Relaxed surfaces of Mo3AlSi2N8OH3 (Cm)

Miller indices refer to the conventional cell with roughly a = 5.1 Å, b = 8.7 Å, c = 7.8 Å, beta = 77.1°. A slab's termination, or an adsorbate's site, needn't be the most stable one. Unless it was free, the lattice is the bulk crystal's, which may come from another functional.

A (001) slab (2 Al, 6 H, 6 Mo, 16 N, 2 O and 4 Si atoms), relaxed in r2SCAN+D4 with the first 15 atoms held:
36
Lattice="5.0508 0 0 -2.5254 4.3741 0 0 0 29.707" pbc="T T F"
N 3.286 0.024 11.99
N 0.76 1.316 12.048
N -1.622 2.858 11.99
H 0.768 1.329 13.779
H 3.334 2.816 13.88
H 0.772 4.295 13.88
O 0.776 1.343 14.798
N 3.306 2.806 14.909
N 0.778 4.266 14.909
Mo 4.129 1.348 16.1
Mo 1.627 2.819 16.095
Mo -0.897 4.25 16.1
N 0.776 1.344 17.259
N 3.298 2.812 17.35
N 0.786 4.262 17.35
N 4.181 1.407 7.342
N -0.872 4.324 7.342
Mo 0.014 0.024 8.434
Mo 2.541 1.33 8.434
Mo -0.119 2.865 8.434
N 1.652 2.861 9.534
N 4.19 1.406 9.753
N -0.877 4.331 9.753
Al 1.651 2.859 11.393
Si 4.174 1.4 11.481
Si -0.874 4.315 11.481
Al 0.756 1.309 19.037
Si 3.297 2.819 19.081
Si 0.793 4.265 19.081
N 2.538 1.353 19.667
N -0.097 2.874 19.667
N 2.411 4.176 19.651
H 2.005 1.747 20.932
H 0.511 2.61 20.932
O 1.313 2.274 21.691
H 1.789 3.098 21.873

A (010) slab (3 Al, 9 H, 9 Mo, 24 N, 3 O and 6 Si atoms), relaxed in r2SCAN+D4:
54
Lattice="5.0508 0 0 -1.7492 7.6188 0 0 0 26.4088" pbc="T T F"
N 0.863 3.541 7.248
N 2.734 1.303 7.297
H 0.901 5.323 7.421
N 0.896 6.377 7.418
Mo 2.324 7.61 7.484
Si 2.312 2.914 7.571
Al -0.014 3.039 8.739
N 0.021 1.154 8.841
N 3.266 3.594 8.836
Mo -0.069 7.606 8.782
H 3.295 5.278 8.878
O 3.341 6.304 8.88
Mo 4.219 0.012 10.31
N 2.532 1.258 10.264
Si 2.502 3.02 10.303
H 0.786 5.425 10.284
N 0.771 6.455 10.277
N 0.862 3.51 10.352
Mo 1.682 0.022 11.728
Si -0.017 3.025 11.734
N 3.396 3.527 11.668
H 3.328 5.417 11.726
N 0.004 1.265 11.756
N 3.314 6.447 11.752
Mo 4.226 0.013 13.204
N 2.524 1.177 13.204
Al 2.506 3.028 13.204
N 0.724 3.581 13.204
H 0.75 5.316 13.204
O 0.774 6.336 13.204
Mo 1.682 0.022 14.681
N 0.004 1.265 14.653
Si -0.017 3.025 14.675
N 3.396 3.527 14.741
H 3.328 5.417 14.683
N 3.314 6.447 14.657
Mo 4.219 0.012 16.098
N 2.532 1.258 16.145
Si 2.502 3.02 16.106
N 0.862 3.51 16.056
H 0.786 5.425 16.125
N 0.771 6.455 16.132
H 3.295 5.278 17.531
O 3.341 6.304 17.528
N 0.021 1.154 17.568
N 3.266 3.594 17.573
Mo -0.069 7.606 17.627
Al -0.014 3.039 17.67
Si 2.312 2.914 18.838
Mo 2.324 7.61 18.924
H 0.901 5.323 18.987
N 0.896 6.377 18.991
N 2.734 1.303 19.112
N 0.863 3.541 19.161

A (001) slab (4 Al, 12 H, 12 Mo, 32 N, 4 O and 8 Si atoms), relaxed in r2SCAN+D4 with the first 30 atoms held:
72
Lattice="5.0508 0 0 0.0001 8.7482 0 0 0 29.8175" pbc="T T F"
N 0.903 1.516 11.99
N 3.285 3.058 12.048
N 0.761 4.35 11.99
N 3.429 5.89 11.99
N 0.76 7.432 12.048
N 3.286 8.724 11.99
H 3.293 3.045 13.779
H 0.768 7.419 13.779
H 3.297 0.079 13.88
H 0.809 1.558 13.88
H 0.772 4.453 13.88
H 3.334 5.932 13.88
O 3.301 3.031 14.798
O 0.776 7.405 14.798
N 3.303 0.108 14.909
N 0.78 1.568 14.909
N 0.778 4.482 14.909
N 3.306 5.942 14.909
Mo 1.629 0.124 16.1
Mo 4.153 1.556 16.095
Mo 1.604 3.026 16.1
Mo 4.154 4.498 16.1
Mo 1.627 5.93 16.095
Mo 4.129 7.4 16.1
N 3.302 3.03 17.259
N 0.776 7.404 17.259
N 3.312 0.112 17.35
N 0.772 1.562 17.35
N 0.787 4.486 17.35
N 3.298 5.936 17.35
N 1.652 2.97 7.366
N 4.177 7.345 7.366
Mo 5.003 0.016 8.465
Mo 2.466 1.545 8.466
Mo 0.011 2.977 8.465
Mo 2.478 4.39 8.465
Mo 4.991 5.92 8.466
Mo 2.536 7.351 8.465
N 4.176 1.518 9.624
N 1.651 5.892 9.624
N 1.648 0.047 9.701
N 4.173 4.421 9.701
N 1.663 2.972 9.766
N 4.189 7.346 9.766
Si 1.651 0.059 11.463
Al 4.176 1.516 11.481
Si 1.649 2.974 11.516
Si 4.177 4.433 11.463
Al 1.65 5.89 11.481
Si 4.175 7.348 11.516
Si 3.307 0.111 19.121
Si 0.776 1.566 19.117
Si 0.782 4.485 19.121
Si 3.302 5.94 19.117
Al 3.299 3.033 19.503
Al 0.774 7.408 19.503
N 4.919 0.23 19.618
N 2.395 1.455 19.598
N 0.068 3.026 19.595
N 2.394 4.604 19.618
N 4.921 5.829 19.598
N 2.594 7.401 19.595
H 4.357 2.416 21.703
O 3.529 2.925 21.725
H 1.832 6.79 21.703
O 1.003 7.299 21.725
H 2.338 1.367 21.83
H 4.863 5.741 21.83
N 2.52 2.168 22.437
N 5.046 6.543 22.437
H 2.986 1.825 23.273
H 0.46 6.199 23.273

A (110) slab (3 Al, 9 H, 9 Mo, 24 N, 3 O and 6 Si atoms), relaxed in r2SCAN+D4 with the first 20 atoms held:
54
Lattice="5.0508 0 0 -0.8746 7.7679 0 0 0 27.1917" pbc="T T F"
O 1.65 5.643 11.321
Mo -0.047 6.919 11.58
N 2.525 0.289 11.802
Al 2.525 2.103 12.163
N 4.303 2.594 12.26
H 4.209 4.455 12.586
N 4.18 5.466 12.778
Mo 2.502 6.628 13.021
N -0.004 0.092 13.26
Si 0 1.817 13.59
N 1.635 2.294 13.77
H 1.646 4.167 14.037
N 1.652 5.182 14.21
Mo -0.022 6.353 14.426
N 1.661 7.577 14.682
Si 2.523 1.532 15.022
N 4.16 2.099 15.049
H 4.167 3.793 15.399
O 4.176 4.79 15.612
Mo 2.478 6.066 15.87
N -0.062 1.048 7.402
Mo 3.381 0.081 7.495
Al 0.21 2.79 7.947
N 1.813 3.516 7.919
H 1.677 5.274 8.291
N 1.599 6.323 8.429
Mo -0.066 7.557 8.748
N 2.529 0.993 9.014
Si 2.538 2.785 9.227
N 4.211 3.14 9.432
H 4.172 5.046 9.694
N 4.165 6.055 9.889
Mo 2.477 7.209 10.148
N 0.011 0.678 10.415
Si 0.022 2.418 10.735
N 1.666 2.978 10.765
H 1.651 4.633 11.104
N 4.172 7.206 16.099
Al 0.014 1.272 16.445
N 1.807 1.699 16.567
H 1.66 3.586 16.87
N 1.619 4.599 17.062
Mo -0.046 5.781 17.315
N 1.663 6.935 17.608
Si 2.526 0.922 17.967
N 4.169 1.417 18.083
H 4.206 3.236 18.259
N 4.115 4.268 18.263
Mo 2.622 5.326 18.689
Si 0.185 0.527 19.047
N 4.114 6.641 19.008
N 1.635 1.207 19.366
H 1.808 3.146 19.871
O 1.937 4.126 19.934

A (111) slab (3 Al, 9 H, 9 Mo, 24 N, 3 O and 6 Si atoms), relaxed in r2SCAN+D4 with the first 20 atoms held:
54
Lattice="5.0508 0 0 1.6508 8.1376 0 0 0 26.6614" pbc="T T F"
Mo 3.353 0.006 11.181
N 4.161 3.831 11.385
Si 2.526 3.331 11.483
O 1.65 6.923 11.634
H 1.642 5.964 11.979
N 2.521 1.691 12.112
Mo 0.851 0.518 12.559
N 1.635 4.339 12.575
Si 5.048 3.844 12.85
N 4.18 7.541 12.965
H 4.209 6.581 13.335
N 5.061 2.201 13.469
Mo 3.378 1.026 13.898
N 4.303 4.827 14.038
Al 2.525 4.359 14.215
N 1.652 8.054 14.331
H 1.646 7.101 14.72
N 2.525 2.627 14.865
Mo 0.827 1.543 15.276
N 1.635 5.368 15.48
N 1.658 2.235 7.242
O 4.439 5.693 7.381
H 4.317 4.731 7.499
Si 5.239 1.713 7.669
N 4.976 0.088 8.015
N 4.175 2.766 8.459
Mo 5.158 6.982 8.512
Si 2.536 2.267 8.656
N 1.571 5.982 9.114
N 2.547 0.589 9.331
H 1.71 4.976 9.34
Mo 2.475 7.644 9.796
N 1.812 3.241 9.931
Al 5.061 2.854 10.106
N 4.136 6.514 10.228
H 4.137 5.563 10.623
N 5.046 1.093 10.769
Si 5.056 4.887 15.572
O 2.523 0.318 15.733
H 4.196 7.505 16.103
N 5.03 3.233 16.182
Mo 3.346 2.051 16.637
N 4.187 5.875 16.717
Si 2.509 5.489 17
N 5.032 0.955 17.087
N 2.529 3.761 17.515
H 1.664 8.119 17.482
Mo 0.789 2.629 17.961
N 1.801 6.428 18.181
Al 5.248 5.71 18.253
N 2.438 1.452 18.477
H 2.417 0.457 18.676
N 4.964 4.095 19.088
Mo 3.381 3.111 19.17
